Relaxed surfaces of PtSiSb (Pbca)

Miller indices refer to the conventional cell with roughly a = 6.4 Å, b = 6.4 Å, c = 11.4 Å. A slab's termination, or an adsorbate's site, needn't be the most stable one. Unless it was free, the lattice is the bulk crystal's, which may come from another functional.

A (001) slab with H added as an adsorbate (HPt8Sb8Si8), relaxed in r2SCAN with the first 12 atoms held:
25
Lattice="6.358 0 0 0 6.3752 0 0 0 24.0503" pbc="T T F"
Sb 2.449 0.017 5.825
Sb 0.73 3.204 5.825
Pt 3.251 2.361 6.731
Pt 6.286 5.549 6.731
Si 5.479 1.474 6.957
Si 4.058 4.661 6.957
Si 2.232 1.69 8.706
Si 0.948 4.877 8.706
Pt 0.065 0.773 9.13
Pt 3.114 3.96 9.13
Sb 3.905 0.061 9.879
Sb 5.632 3.249 9.879
Sb 0.709 0.05 11.672
Sb 2.438 3.258 11.671
Pt 3.244 0.791 12.411
Pt 6.279 3.955 12.422
Si 4.113 4.887 12.84
Si 5.427 1.676 12.886
Si 2.331 1.586 14.565
Si 0.87 4.774 14.593
Pt 3.095 5.636 14.797
Pt 0.123 2.558 14.904
Sb 5.548 0.121 15.585
Sb 3.915 3.302 15.734
H 0.658 2.858 16.386

A (001) slab with H added as an adsorbate (HPt8Sb8Si8), relaxed in r2SCAN with the first 12 atoms held:
25
Lattice="6.358 0 0 0 6.3752 0 0 0 24.0503" pbc="T T F"
Sb 2.449 0.017 5.825
Sb 0.73 3.204 5.825
Pt 3.251 2.361 6.731
Pt 6.286 5.549 6.731
Si 5.479 1.474 6.957
Si 4.058 4.661 6.957
Si 2.232 1.69 8.706
Si 0.948 4.877 8.706
Pt 0.065 0.773 9.13
Pt 3.114 3.96 9.13
Sb 3.905 0.061 9.879
Sb 5.632 3.249 9.879
Sb 0.72 0.062 11.661
Sb 2.446 3.257 11.684
Pt 3.244 0.775 12.411
Pt 6.29 3.963 12.427
Si 5.408 1.701 12.829
Si 4.134 4.889 12.834
Si 2.243 1.447 14.577
Si 0.861 4.712 14.623
Pt 3.09 5.55 14.809
Pt 0.022 2.376 14.877
Sb 5.519 0.02 15.657
Sb 3.845 3.178 15.684
H 0.699 3.543 15.941

A (001) slab with CO added as an adsorbate (COPt8Sb8Si8), relaxed in r2SCAN with the first 12 atoms held:
26
Lattice="6.358 0 0 0 6.3752 0 0 0 24.0503" pbc="T T F"
Sb 2.449 0.017 5.825
Sb 0.73 3.204 5.825
Pt 3.251 2.361 6.731
Pt 6.286 5.549 6.731
Si 5.479 1.474 6.957
Si 4.058 4.661 6.957
Si 2.232 1.69 8.706
Si 0.948 4.877 8.706
Pt 0.065 0.773 9.13
Pt 3.114 3.96 9.13
Sb 3.905 0.061 9.879
Sb 5.632 3.249 9.879
Sb 0.743 0.081 11.667
Sb 2.466 3.264 11.676
Pt 3.255 0.764 12.436
Pt 6.294 3.988 12.408
Si 5.423 1.707 12.838
Si 4.115 4.882 12.911
Si 2.378 1.682 14.491
Si 0.899 4.732 14.521
Pt 0.127 2.43 14.782
Pt 3.144 5.716 14.978
Sb 5.755 0.087 15.742
Sb 4.059 3.212 15.729
C 2.683 6.08 16.807
O 2.496 6.199 17.926
